Relaxed structures: Cmcm CsCuO(100) on R-3c Al2O3(01-12)

1 cell of CsCuO(100) on 2 of Al2O3(01-12), with [001] along [2-1-10]; the film is strained by +0.1% and −3.4% in the plane and +0.9% along its normal. The learned potential PET-MAD placed the film on the substrate, for up to three pairs of terminations. DFT then relaxed up to 6 Å on each side of the interface, with the rest of the substrate held and the rest of the film rigid, and the same atoms of each slab alone.

The interface (40 Al, 16 Cs, 16 Cu and 76 O atoms), relaxed in r2SCAN+rVV10:
148
Lattice="4.7491 0 0 0 10.229 0 0 0 53.76" pbc="T T F"
O 3.141 1.017 7.14
O 3.983 3.575 7.141
O 3.141 6.132 7.14
O 3.983 8.689 7.141
Al 4.614 0.123 7.548
Al 2.51 2.68 7.549
Al 4.614 5.237 7.548
Al 2.51 7.795 7.549
O 0.93 1.597 8.055
O 1.445 4.154 8.055
O 0.93 6.712 8.055
O 1.445 9.268 8.055
Al 2.357 0.474 8.829
Al 0.019 3.032 8.83
Al 2.357 5.589 8.829
Al 0.019 8.146 8.83
O 3.11 2.291 9.279
O 4.014 4.849 9.28
O 3.11 7.406 9.279
O 4.014 9.964 9.28
O 1.638 0.562 10.555
O 0.736 3.118 10.556
O 1.638 5.676 10.555
O 0.736 8.232 10.556
Al 2.376 2.348 10.941
Al 4.748 4.905 10.943
Al 2.376 7.463 10.941
Al 4.748 10.02 10.943
O 3.829 1.233 11.649
O 3.295 3.791 11.649
O 3.829 6.348 11.649
O 3.295 8.905 11.649
Al 2.375 0.119 12.357
Al 0 2.676 12.357
Al 2.375 5.233 12.357
Al 0 7.79 12.357
O 1.647 1.909 12.713
O 0.727 4.466 12.713
O 1.647 7.023 12.713
O 0.727 9.58 12.713
O 3.102 0.206 14.058
O 4.022 2.763 14.058
O 3.102 5.32 14.058
O 4.022 7.878 14.058
Al 2.375 1.996 14.413
Al 0 4.553 14.413
Al 2.375 7.11 14.413
Al 0 9.668 14.413
O 0.92 0.881 15.121
O 1.454 3.438 15.121
O 0.92 5.995 15.121
O 1.454 8.553 15.121
Al 0 2.323 15.829
Al 2.375 4.881 15.829
Al 0 7.438 15.829
Al 2.375 9.995 15.829
O 3.102 1.556 16.184
O 4.022 4.114 16.184
O 3.102 6.671 16.184
O 4.022 9.228 16.184
O 0.727 2.411 17.53
O 1.647 4.968 17.53
O 0.727 7.525 17.53
O 1.647 10.082 17.53
Al 2.375 1.643 17.885
Al 0 4.201 17.885
Al 2.375 6.758 17.885
Al 0 9.315 17.885
O 3.829 0.528 18.562
O 3.29 3.09 18.574
O 3.828 5.64 18.59
O 3.302 8.195 18.58
Al 4.746 1.981 19.261
Al 2.377 4.534 19.323
Al 0 7.065 19.326
Al 2.377 9.627 19.265
O 1.631 1.198 19.657
O 0.726 3.764 19.694
O 1.646 6.31 19.71
O 0.748 8.859 19.687
O 3.993 2.008 20.894
O 3.14 9.708 20.915
O 3.089 4.585 21
O 4.032 7.144 21.012
Al 2.358 1.315 21.337
Al 0.002 3.933 21.42
Al 0.024 8.861 21.398
Al 2.394 6.335 21.462
O 0.946 0.142 22.125
O 1.454 2.682 22.149
O 1.469 7.84 22.243
O 0.932 5.286 22.263
Al 4.643 1.62 22.514
Al 2.513 9.336 22.554
O 4.045 3.266 23.039
Al 2.452 4.105 22.956
Al 4.683 6.782 23.02
O 3.162 0.759 23.093
O 3.14 5.86 23.131
O 3.97 8.495 23.117
O 2.271 3.891 24.9
O 0.1 6.702 24.982
Cu 1.153 5.261 25.228
Cu 3.539 5.311 25.171
Cs 2.358 8.508 25.546
Cs 4.67 2.012 25.574
Cs 2.341 3.474 28.344
Cs 4.736 7.058 28.337
Cu 1.168 0.149 28.491
Cu 3.542 0.148 28.496
O 4.728 1.523 28.499
O 2.357 9.004 28.477
Cs 4.736 2.029 31.406
O 2.359 3.902 31.406
Cu 1.177 5.272 31.409
Cu 3.55 5.264 31.407
O 4.736 6.634 31.41
Cs 2.365 8.508 31.41
Cu 3.55 0.149 34.439
Cu 1.177 0.157 34.44
O 4.736 1.519 34.441
Cs 2.365 3.393 34.441
Cs 4.736 7.143 34.437
O 2.359 9.016 34.438
Cs 4.736 2.029 37.468
O 2.359 3.902 37.469
Cu 1.177 5.272 37.471
Cu 3.55 5.264 37.47
O 4.736 6.634 37.472
Cs 2.365 8.508 37.472
Cu 3.55 0.149 40.501
Cu 1.177 0.157 40.502
O 4.736 1.519 40.503
Cs 2.365 3.393 40.504
Cs 4.736 7.143 40.5
O 2.359 9.016 40.5
Cs 4.739 2.004 43.491
Cs 2.373 8.544 43.491
O 2.36 3.896 43.614
Cu 1.176 5.274 43.608
Cu 3.55 5.27 43.608
O 4.736 6.649 43.62
Cu 1.169 0.164 46.441
Cu 3.544 0.16 46.442
O 4.73 1.542 46.438
O 2.354 9.012 46.434
Cs 2.368 3.294 46.579
Cs 4.738 7.26 46.583

The strained slab of Cmcm CsCuO(100) alone (16 Cs, 16 Cu and 16 O atoms), relaxed in r2SCAN+rVV10:
48
Lattice="4.7491 0 0 0 10.229 0 0 0 34.56" pbc="T T F"
Cs 0.008 2.135 6.668
Cs 2.383 8.39 6.672
O 2.38 3.883 6.811
Cu 1.192 5.262 6.808
Cu 3.567 5.263 6.808
O 0.005 6.642 6.814
Cu 1.192 0.144 9.636
Cu 3.566 0.147 9.635
O 0.005 1.517 9.63
O 2.38 9.003 9.636
Cs 2.381 3.437 9.74
Cs 0.008 7.083 9.744
Cs 0.013 2.017 12.737
O 2.385 3.89 12.737
Cu 1.202 5.26 12.74
Cu 3.576 5.252 12.739
O 0.013 6.622 12.741
Cs 2.391 8.496 12.741
Cu 1.202 0.146 15.771
Cu 3.576 0.138 15.77
O 0.013 1.508 15.772
Cs 2.391 3.381 15.772
Cs 0.013 7.132 15.768
O 2.385 9.005 15.768
Cs 0.013 2.017 18.799
O 2.385 3.89 18.8
Cu 1.202 5.26 18.802
Cu 3.576 5.252 18.801
O 0.013 6.622 18.803
Cs 2.391 8.496 18.803
Cu 1.202 0.146 21.834
Cu 3.576 0.138 21.832
O 0.013 1.508 21.834
Cs 2.391 3.381 21.835
Cs 0.013 7.132 21.831
O 2.385 9.005 21.831
Cs 0.015 1.992 24.822
Cs 2.398 8.532 24.822
O 2.386 3.885 24.945
Cu 1.202 5.263 24.939
Cu 3.576 5.258 24.939
O 0.013 6.637 24.951
Cu 3.57 0.149 27.773
Cu 1.195 0.152 27.772
O 0.006 1.53 27.769
O 2.38 9 27.765
Cs 2.394 3.282 27.91
Cs 0.015 7.248 27.914
